Relaxed structures: P42/mnm RuO2(100) on P-4m2 Si3Ge(112) [diamond structure (110)]

3 cells of RuO2(100) on 1 of Si3Ge(112), with [01-1] along [1-10]; the film is strained by +1.7% and +0.0% in the plane and −1.4% along its normal. The learned potential PET-MAD placed the film on the substrate, for up to three pairs of terminations. DFT then relaxed up to 6 Å on each side of the interface, with the rest of the substrate held and the rest of the film rigid, and the same atoms of each slab alone.

The interface (12 Ge, 4 H, 36 O, 18 Ru and 36 Si atoms), relaxed in r2SCAN+rVV10:
106
Lattice="5.4703 0 0 0 7.7543 0 0 0 50.4" pbc="T T F"
H 3.58 1.839 6.814
H 0.528 3.796 6.8
H 3.625 5.804 6.784
H 0.485 7.722 6.827
Si 2.723 1.865 8.041
Si 1.407 3.798 8.007
Ge 2.717 5.775 8.024
Si 1.353 7.719 8.043
Si 4.115 1.853 9.928
Ge 0.006 3.818 9.936
Si 4.096 5.774 9.963
Si 5.467 7.686 9.955
Ge 2.735 1.874 11.879
Si 1.366 3.836 11.902
Si 2.737 5.747 11.884
Si 1.374 7.663 11.86
Si 4.103 1.885 13.835
Si 0 3.805 13.816
Si 4.103 5.724 13.797
Ge 0 7.682 13.816
Si 1.368 3.794 15.735
Si 2.735 1.875 15.755
Ge 2.735 5.752 15.755
Si 1.368 7.71 15.774
Si 4.103 1.865 17.674
Ge 0 3.823 17.693
Si 4.103 5.781 17.713
Si 0 7.7 17.693
Ge 2.735 1.893 19.632
Si 2.735 5.77 19.632
Si 1.368 7.69 19.613
Si 1.368 3.851 19.651
Si 4.103 1.922 21.59
Si 0 3.841 21.57
Si 4.103 5.76 21.551
Ge 0 7.718 21.57
Si 2.735 1.911 23.509
Si 1.368 3.831 23.49
Ge 2.735 5.789 23.509
Si 1.368 7.746 23.528
Ge 0.005 3.825 25.444
Si 4.15 5.798 25.416
Si 5.455 7.753 25.449
Si 4.049 1.902 25.491
Si 2.767 5.794 27.279
Si 1.385 7.66 27.341
Si 1.336 3.921 27.426
Ge 2.69 1.913 27.51
Si 4.322 1.86 29.311
Si 5.349 3.995 29.314
Si 3.989 5.967 29.275
Ge 0.276 7.709 29.433
O 2.796 6.275 30.421
O 0.829 3.855 30.668
O 3.989 1.576 30.915
Ru 4.192 7.342 31.643
Ru 0.471 2.133 31.726
Ru 2.369 4.71 31.711
O 4.017 5.505 32.449
O 2.104 2.927 32.523
O 0.26 0.388 32.563
O 1.22 5.53 32.949
O 3.01 0.308 32.974
O 4.844 2.938 33.008
Ru 3.246 2.11 33.843
Ru 5.088 4.701 33.846
Ru 1.441 7.281 33.847
O 1.656 1.306 34.734
O 3.477 3.901 34.718
O 5.297 6.481 34.725
O 4.391 1.306 35.182
O 0.75 3.897 35.187
O 2.572 6.476 35.179
Ru 0.513 2.121 36.064
Ru 2.337 4.708 36.062
Ru 4.159 7.295 36.063
O 0.277 0.352 36.948
O 2.101 2.937 36.948
O 3.924 5.521 36.948
O 3.011 0.357 37.36
O 4.834 2.942 37.36
O 1.187 5.527 37.36
Ru 3.255 2.109 38.258
Ru 5.079 4.694 38.258
Ru 1.432 7.279 38.258
O 1.662 1.3 39.129
O 3.486 3.884 39.129
O 5.309 6.469 39.129
O 4.401 1.299 39.595
O 0.754 3.883 39.595
O 2.577 6.468 39.595
Ru 0.528 2.106 40.47
Ru 2.351 4.691 40.47
Ru 4.175 7.276 40.47
O 0.302 0.328 41.343
O 2.126 2.913 41.343
O 3.949 5.497 41.343
O 3.065 0.305 41.84
O 4.888 2.89 41.84
O 1.241 5.475 41.84
Ru 3.193 2.152 42.691
Ru 5.017 4.737 42.691
Ru 1.37 7.322 42.691
O 1.828 1.181 43.603
O 3.652 3.766 43.603
O 0.005 6.351 43.603

The strained slab of P42/mnm RuO2(100) alone (36 O and 18 Ru atoms), relaxed in r2SCAN+rVV10:
54
Lattice="5.4703 0 0 0 7.7543 0 0 0 25.92" pbc="T T F"
O 4.561 1.196 6.512
O 0.914 3.781 6.512
O 2.737 6.366 6.512
Ru 0.45 2.173 7.437
Ru 2.273 4.758 7.437
Ru 4.097 7.343 7.437
O 0.325 0.323 8.283
O 2.149 2.908 8.283
O 3.972 5.493 8.283
O 3.029 0.348 8.79
O 4.853 2.932 8.79
O 1.206 5.517 8.79
Ru 3.252 2.126 9.65
Ru 5.075 4.711 9.65
Ru 1.428 7.296 9.65
O 1.644 1.325 10.524
O 3.467 3.91 10.524
O 5.291 6.495 10.524
O 4.379 1.326 10.991
O 0.732 3.91 10.991
O 2.555 6.495 10.991
Ru 0.501 2.137 11.868
Ru 2.324 4.722 11.867
Ru 4.147 7.307 11.867
O 0.268 0.366 12.752
O 2.091 2.951 12.752
O 3.915 5.536 12.752
O 3.002 0.372 13.164
O 4.825 2.956 13.164
O 1.178 5.541 13.164
Ru 3.246 2.124 14.062
Ru 5.07 4.708 14.062
Ru 1.423 7.293 14.062
O 1.653 1.314 14.933
O 3.477 3.899 14.933
O 5.3 6.484 14.933
O 4.391 1.313 15.399
O 0.744 3.898 15.399
O 2.568 6.483 15.399
Ru 0.519 2.121 16.275
Ru 2.342 4.705 16.275
Ru 4.165 7.29 16.275
O 0.293 0.342 17.148
O 2.117 2.927 17.148
O 3.94 5.512 17.148
O 3.056 0.32 17.644
O 4.879 2.905 17.644
O 1.232 5.49 17.644
Ru 3.184 2.167 18.496
Ru 5.008 4.752 18.496
Ru 1.361 7.336 18.496
O 1.819 1.196 19.407
O 3.643 3.78 19.407
O 5.466 6.365 19.407
